Relaxed structures: F-43m YNiBi(110) on F-43m YPtSb(110)

1 cell of YNiBi(110) on 1 of YPtSb(110), with [1-10] along [1-10]; the film is strained by +2.1% and +2.1% in the plane and −1.4% along its normal. The learned potential PET-MAD placed the film on the substrate, for up to three pairs of terminations. DFT then relaxed up to 6 Å on each side of the interface, with the rest of the substrate held and the rest of the film rigid, and the same atoms of each slab alone.

The interface (10 Bi, 10 Ni, 10 Pt, 10 Sb and 20 Y atoms), relaxed in r2SCAN+rVV10:
60
Lattice="4.6425 0 0 0 6.5655 0 0 0 57.6" pbc="T T F"
Sb 2.32 6.561 7.033
Y 2.323 3.272 7.133
Pt 0.002 4.957 7.328
Pt 2.319 1.679 9.437
Y 0 0.022 9.457
Sb 4.642 3.266 9.463
Sb 2.321 0 11.775
Y 2.321 3.283 11.775
Pt 0 4.924 11.775
Y 0 0 14.096
Pt 2.321 1.641 14.096
Sb 0 3.283 14.096
Sb 2.321 0 16.417
Y 2.321 3.283 16.417
Pt 0 4.924 16.417
Y 0 0 18.738
Pt 2.321 1.641 18.738
Sb 0 3.283 18.738
Sb 2.321 0 21.059
Y 2.321 3.283 21.059
Pt 0 4.924 21.059
Y 0 0 23.381
Pt 2.321 1.641 23.381
Sb 0 3.283 23.381
Sb 2.322 0.003 25.694
Y 2.322 3.298 25.691
Pt 0.001 4.936 25.7
Pt 2.324 1.659 27.951
Sb 0.002 3.306 28.047
Y 0.002 6.55 28.028
Ni 0.003 4.837 30.233
Y 2.325 3.261 30.298
Bi 2.324 6.48 30.324
Ni 2.325 1.573 32.53
Bi 0.004 3.215 32.525
Y 0.004 6.513 32.533
Y 2.326 3.238 34.764
Ni 0.005 4.861 34.762
Bi 2.325 6.503 34.768
Ni 2.326 1.581 37.003
Bi 0.005 3.218 37.001
Y 0.004 6.521 37.003
Y 2.325 3.239 39.245
Ni 0.004 4.864 39.245
Bi 2.326 6.5 39.243
Ni 2.326 1.581 41.486
Bi 0.005 3.218 41.484
Y 0.004 6.521 41.486
Y 2.325 3.239 43.728
Ni 0.004 4.864 43.728
Bi 2.326 6.5 43.726
Ni 2.326 1.581 45.969
Bi 0.005 3.218 45.968
Y 0.004 6.521 45.969
Y 2.326 3.244 48.242
Bi 2.323 6.492 48.219
Ni 0.004 4.862 48.253
Ni 2.326 1.662 50.269
Y 0 6.552 50.414
Bi 0.006 3.19 50.586

The strained slab of F-43m YNiBi(110) alone (10 Bi, 10 Ni and 10 Y atoms), relaxed in r2SCAN+rVV10:
30
Lattice="4.6425 0 0 0 6.5655 0 0 0 33.6" pbc="T T F"
Bi 2.329 6.526 6.575
Y 2.329 3.292 6.8
Ni 0.008 4.909 6.941
Ni 2.329 1.655 8.947
Y 0.007 6.533 8.928
Bi 0.007 3.207 8.969
Y 2.329 3.263 11.201
Ni 0.007 4.869 11.21
Bi 2.329 6.522 11.188
Ni 2.329 1.592 13.434
Bi 0.008 3.228 13.432
Y 0.007 6.532 13.434
Y 2.328 3.249 15.676
Ni 0.008 4.875 15.676
Bi 2.329 6.511 15.674
Ni 2.329 1.592 17.918
Bi 0.008 3.228 17.916
Y 0.007 6.532 17.918
Y 2.328 3.249 20.159
Ni 0.008 4.875 20.159
Bi 2.329 6.511 20.157
Ni 2.329 1.592 22.401
Bi 0.008 3.228 22.399
Y 0.007 6.532 22.401
Y 2.329 3.254 24.673
Ni 0.008 4.873 24.684
Bi 2.326 6.502 24.65
Ni 2.329 1.672 26.7
Y 0.003 6.562 26.845
Bi 0.009 3.2 27.017
